Relaxed surfaces of Ti6N3O7 (Cm)

Miller indices refer to the conventional cell with roughly a = 9.6 Å, b = 3.8 Å, c = 10.0 Å, beta = 90.3°. A slab's termination, or an adsorbate's site, needn't be the most stable one. Unless it was free, the lattice is the bulk crystal's, which may come from another functional.

A (110) slab with OH added as an adsorbate (HN18O43Ti36), relaxed in r2SCAN with the first 48 atoms held:
98
Lattice="-10.2909 0 0 -5.0752 -9.9159 0 0 0 24.068" pbc="T T F"
N -7.724 -0.765 6.114
N -2.579 -0.765 6.114
O -7.741 -4.264 6.177
O -2.596 -4.264 6.177
N -12.182 -7.431 6.44
N -7.036 -7.431 6.44
Ti -6.943 -2.413 6.654
Ti -1.797 -2.413 6.654
Ti -11.573 -9.298 6.77
Ti -6.428 -9.298 6.77
Ti -11.579 -5.683 6.81
Ti -6.434 -5.683 6.81
O -10.537 -3.796 6.818
O -5.392 -3.796 6.818
O -10.646 -1.222 7.137
O -5.501 -1.222 7.137
O -9.701 -8.777 7.255
O -4.556 -8.777 7.255
O -9.78 -6.118 7.368
O -4.635 -6.118 7.368
Ti -9.014 -4.281 7.618
Ti -3.868 -4.281 7.618
Ti -8.997 -0.67 7.691
Ti -3.851 -0.67 7.691
Ti -13.619 -7.467 7.863
Ti -8.473 -7.467 7.863
N -8.121 -2.512 8.09
N -2.976 -2.512 8.09
O -12.483 -9.248 8.356
O -7.338 -9.248 8.356
O -12.554 -5.614 8.366
O -7.409 -5.614 8.366
O -9.33 -4.327 9.654
O -4.184 -4.327 9.654
N -9.271 -0.675 9.688
N -4.125 -0.675 9.688
N -13.757 -7.451 9.933
N -8.612 -7.451 9.933
Ti -8.333 -2.413 10.059
Ti -3.188 -2.413 10.059
Ti -12.95 -9.268 10.251
Ti -7.805 -9.268 10.251
Ti -12.937 -5.681 10.267
Ti -7.791 -5.681 10.267
O -12.106 -3.809 10.605
O -6.96 -3.809 10.605
O -6.962 -1.203 10.612
O -1.816 -1.203 10.612
O -11.192 -8.772 10.908
O -6.05 -8.769 10.904
O -11.259 -6.153 10.904
O -6.122 -6.151 10.93
Ti -10.443 -4.24 11.221
Ti -5.299 -0.703 11.247
Ti -5.31 -4.249 11.28
Ti -10.437 -0.712 11.255
Ti -9.939 -7.468 11.399
Ti -4.796 -7.474 11.397
N -9.607 -2.514 11.609
N -4.479 -2.52 11.61
O -13.973 -9.234 11.939
O -8.819 -9.231 11.946
O -8.925 -5.607 11.893
O -3.77 -5.62 11.904
O -10.786 -4.306 13.164
N -5.6 -0.693 13.209
N -0.473 -0.696 13.222
O -5.579 -4.305 13.251
N -10.103 -7.458 13.412
N -4.949 -7.466 13.406
Ti -9.767 -2.444 13.645
Ti -4.629 -2.474 13.668
Ti -9.16 -5.644 13.847
Ti -14.339 -9.302 13.864
Ti -9.182 -9.305 13.872
Ti -4.07 -5.622 13.879
O -8.437 -3.845 14.225
O -8.428 -1.176 14.226
O -3.28 -1.178 14.238
O -3.259 -3.839 14.256
O -7.562 -6.21 14.401
O -12.746 -6.175 14.541
O -12.71 -8.751 14.568
O -7.573 -8.773 14.63
Ti -11.756 -4.269 14.719
Ti -6.616 -0.683 14.707
Ti -1.476 -0.704 14.735
Ti -11.261 -7.457 14.827
Ti -6.101 -7.47 14.825
Ti -6.74 -4.229 14.986
N -11.145 -2.524 15.119
N -5.964 -2.457 15.087
O -10.449 -5.722 15.344
O -5.259 -9.16 15.403
O -10.418 -9.146 15.402
O -5.264 -5.813 15.369
O -7.192 -4.44 16.735
H -6.556 -4.616 17.432

A (110) slab with OH added as an adsorbate (HN18O43Ti36), relaxed in r2SCAN with the first 48 atoms held:
98
Lattice="-10.2909 0 0 -5.0752 -9.9159 0 0 0 24.068" pbc="T T F"
O -10.407 -9.16 6.134
O -5.261 -9.16 6.134
O -10.472 -5.714 6.194
O -5.327 -5.714 6.194
N -11.147 -2.521 6.436
N -6.002 -2.521 6.436
Ti -11.257 -7.484 6.698
Ti -6.112 -7.484 6.698
Ti -11.77 -4.257 6.829
Ti -6.625 -4.257 6.829
Ti -6.608 -0.699 6.822
Ti -1.463 -0.699 6.822
O -12.698 -8.763 6.981
O -7.553 -8.763 6.981
O -12.765 -6.197 6.984
O -7.619 -6.197 6.984
O -8.414 -3.847 7.348
O -3.269 -3.847 7.348
O -8.421 -1.178 7.324
O -3.276 -1.178 7.324
Ti -14.334 -9.299 7.712
Ti -9.188 -9.299 7.712
Ti -9.185 -5.651 7.69
Ti -4.04 -5.651 7.69
Ti -9.755 -2.447 7.922
Ti -4.609 -2.447 7.922
N -10.093 -7.464 8.122
N -4.947 -7.464 8.122
N -5.599 -0.685 8.334
N -0.453 -0.685 8.334
O -10.784 -4.319 8.382
O -5.639 -4.319 8.382
O -13.947 -9.222 9.654
O -8.802 -9.222 9.654
O -8.91 -5.611 9.687
O -3.764 -5.611 9.687
N -9.621 -2.522 9.963
N -4.476 -2.522 9.963
Ti -9.944 -7.467 10.107
Ti -4.799 -7.467 10.107
Ti -10.462 -4.25 10.305
Ti -5.316 -4.25 10.305
Ti -10.447 -0.7 10.289
Ti -5.302 -0.7 10.289
O -11.202 -8.766 10.615
O -6.056 -8.766 10.615
O -11.27 -6.153 10.635
O -6.125 -6.153 10.635
O -6.97 -3.809 10.925
O -6.967 -1.199 10.916
O -1.822 -1.203 10.914
O -12.105 -3.811 10.953
Ti -12.962 -9.275 11.284
Ti -7.825 -9.263 11.294
Ti -12.937 -5.674 11.338
Ti -7.81 -5.686 11.266
Ti -8.333 -2.415 11.471
Ti -3.191 -2.413 11.473
N -13.746 -7.456 11.643
N -8.616 -7.457 11.646
O -9.312 -4.318 11.923
O -4.174 -4.308 11.933
N -9.266 -0.676 11.891
N -4.121 -0.674 11.89
O -12.503 -9.243 13.198
O -7.346 -9.244 13.203
O -12.628 -5.628 13.245
O -7.416 -5.615 13.183
N -8.11 -2.515 13.451
N -2.969 -2.509 13.46
Ti -8.5 -7.456 13.715
Ti -13.616 -7.429 13.725
Ti -9.041 -4.288 13.914
Ti -8.994 -0.666 13.882
Ti -3.843 -0.676 13.88
Ti -3.821 -4.306 13.956
O -9.786 -6.117 14.176
O -4.653 -6.131 14.235
O -9.709 -8.783 14.308
O -4.559 -8.774 14.304
O -5.497 -1.233 14.409
O -10.639 -1.205 14.45
O -10.573 -3.765 14.628
Ti -6.451 -5.664 14.736
O -5.411 -3.821 14.711
Ti -11.576 -9.316 14.771
Ti -6.426 -9.295 14.777
Ti -6.938 -2.44 14.882
Ti -1.805 -2.42 14.9
N -12.238 -7.487 15.089
N -7.066 -7.423 15.103
Ti -11.478 -5.714 15.094
O -7.771 -4.264 15.379
O -2.616 -4.204 15.402
N -7.713 -0.774 15.432
N -2.582 -0.751 15.435
O -10.829 -5.668 16.779
H -10.104 -5.129 17.11
